Relaxed structures: Pm-3m FeCo(110) on P42/mnm ZnF2(100)

4 cells of FeCo(110) on 3 of ZnF2(100), with [001] along [01-1]; the film is strained by +1.4% and −4.1% in the plane and +1.5% along its normal. The learned potential PET-MAD placed the film on the substrate, for up to three pairs of terminations. DFT then relaxed up to 6 Å on each side of the interface, with the rest of the substrate held and the rest of the film rigid, and the same atoms of each slab alone.

The interface (24 Co, 48 F, 24 Fe and 24 Zn atoms), relaxed in r2SCAN+rVV10:
120
Lattice="3.132 4.683 0 -6.264 4.683 0 0 0 43.2" pbc="T T F"
F -0.003 1.724 6.595
F -3.135 6.407 6.595
F -0.003 6.407 6.595
Zn -1.568 2.306 7.569
Zn -4.7 6.989 7.569
Zn -1.568 6.989 7.569
F -3.133 3.37 8.445
F -0.001 3.37 8.445
F -3.133 8.053 8.445
F -4.697 5.656 9.059
F -1.565 5.656 9.059
F 1.568 5.656 9.059
Zn 0.001 0.006 9.944
Zn -3.131 4.689 9.944
Zn 0.001 4.689 9.944
F -4.696 3.748 10.847
F -1.564 3.747 10.847
F 1.568 3.747 10.847
F 0 1.41 11.382
F -3.132 6.093 11.382
F 0 6.093 11.382
Zn -1.566 2.341 12.288
Zn 1.566 2.341 12.288
Zn -1.566 7.024 12.288
F -3.132 3.265 13.212
F 0 3.265 13.212
F -3.132 7.948 13.212
F -4.698 5.606 13.706
F -1.566 5.606 13.706
F 1.566 5.606 13.706
Zn 0 0 14.63
Zn -3.132 4.683 14.63
Zn 0 4.683 14.63
F -4.698 3.76 15.553
F -1.566 3.759 15.553
F 1.566 3.759 15.553
F 0 1.418 16.048
F -3.132 6.101 16.048
F 0 6.101 16.048
Zn -1.566 2.341 16.971
Zn 1.566 2.341 16.971
Zn -1.566 7.024 16.971
F -3.132 3.265 17.895
F 0 3.265 17.895
F -3.132 7.948 17.895
F -4.698 5.606 18.389
F -1.566 5.606 18.389
F 1.566 5.606 18.389
Zn 0 0 19.313
Zn -3.132 4.683 19.313
Zn 0 4.683 19.313
F -1.591 3.749 20.221
F 1.582 3.769 20.234
F -4.681 3.803 20.282
F 0.012 1.449 20.648
F -3.077 6.165 20.677
F -0.051 6.04 20.83
Zn -1.587 2.328 21.615
Zn -4.649 6.95 21.611
Zn -1.582 7.128 21.734
F 0.028 3.224 22.394
F -3.111 3.2 22.709
F -3.162 7.893 22.708
F 1.754 5.418 22.838
F -4.694 5.466 22.976
F -1.771 5.593 23.04
Zn -0.021 4.815 23.456
Zn -6.209 4.688 24.131
Zn -3.274 4.786 24.283
F -1.079 3.679 24.722
F 0.415 6.167 24.805
F 1.295 2.86 24.868
Fe -5.274 5.852 26.253
Fe -2.208 3.621 26.421
Fe -0.649 5.979 26.444
Fe -3.707 8.21 26.363
Co -1.367 1.141 26.468
Co 0.149 3.53 26.47
Co -4.532 3.62 26.495
Co -2.935 5.87 26.607
Co -2.955 2.387 28.434
Fe -0.604 2.37 28.38
Co -6.085 4.732 28.411
Co -1.383 4.724 28.45
Fe 0.958 4.715 28.397
Co -4.527 7.072 28.415
Fe -2.171 7.087 28.449
Fe -3.746 4.726 28.468
Co -1.388 1.214 30.429
Fe -2.167 3.553 30.444
Co 0.18 3.55 30.433
Fe -5.307 5.901 30.431
Co -2.952 5.902 30.448
Fe -0.602 5.894 30.445
Fe -3.74 8.244 30.43
Co -4.519 3.556 30.454
Co -2.956 2.388 32.444
Fe -0.607 2.388 32.444
Co -6.088 4.729 32.444
Fe -3.739 4.729 32.444
Co -1.39 4.729 32.444
Fe 0.959 4.729 32.444
Co -4.522 7.071 32.444
Fe -2.173 7.071 32.444
Co -1.39 1.217 34.473
Co -4.522 3.558 34.473
Fe -2.173 3.558 34.473
Co 0.176 3.558 34.473
Fe -5.305 5.9 34.473
Co -2.956 5.9 34.473
Fe -0.607 5.9 34.473
Fe -3.739 8.241 34.473
Co -2.956 2.388 36.502
Fe -0.607 2.388 36.502
Co -6.088 4.729 36.502
Fe -3.739 4.729 36.502
Co -1.39 4.729 36.502
Fe 0.959 4.729 36.502
Co -4.522 7.071 36.502
Fe -2.173 7.071 36.502

The strained slab of Pm-3m FeCo(110) alone (24 Co and 24 Fe atoms), relaxed in r2SCAN+rVV10:
48
Lattice="3.132 4.683 0 -6.264 4.683 0 0 0 24" pbc="T T F"
Fe -1.638 3.539 6.955
Fe -4.77 5.88 6.955
Fe -0.072 5.88 6.955
Fe -3.204 8.222 6.955
Co -0.855 1.197 7.082
Co -3.987 3.539 7.082
Co 0.711 3.539 7.082
Co -2.421 5.88 7.082
Co -2.421 2.368 9.003
Fe -0.072 2.368 8.983
Co -5.553 4.709 9.003
Fe -3.204 4.709 8.983
Co -0.855 4.709 9.003
Fe 1.494 4.709 8.983
Co -3.987 7.051 9.003
Fe -1.638 7.051 8.983
Co -0.855 1.197 11.014
Co -3.987 3.539 11.014
Fe -1.638 3.539 11.007
Co 0.711 3.539 11.014
Fe -4.77 5.88 11.007
Co -2.421 5.88 11.014
Fe -0.072 5.88 11.007
Fe -3.204 8.222 11.007
Co -2.421 2.368 13.015
Fe -0.072 2.368 13.015
Co -5.553 4.709 13.015
Fe -3.204 4.709 13.015
Co -0.855 4.709 13.015
Fe 1.494 4.709 13.015
Co -3.987 7.051 13.015
Fe -1.638 7.051 13.015
Co -0.855 1.197 15.044
Co -3.987 3.539 15.044
Fe -1.638 3.539 15.044
Co 0.711 3.539 15.044
Fe -4.77 5.88 15.044
Co -2.421 5.88 15.044
Fe -0.072 5.88 15.044
Fe -3.204 8.222 15.044
Co -2.421 2.368 17.073
Fe -0.072 2.368 17.073
Co -5.553 4.709 17.073
Fe -3.204 4.709 17.073
Co -0.855 4.709 17.073
Fe 1.494 4.709 17.073
Co -3.987 7.051 17.073
Fe -1.638 7.051 17.073
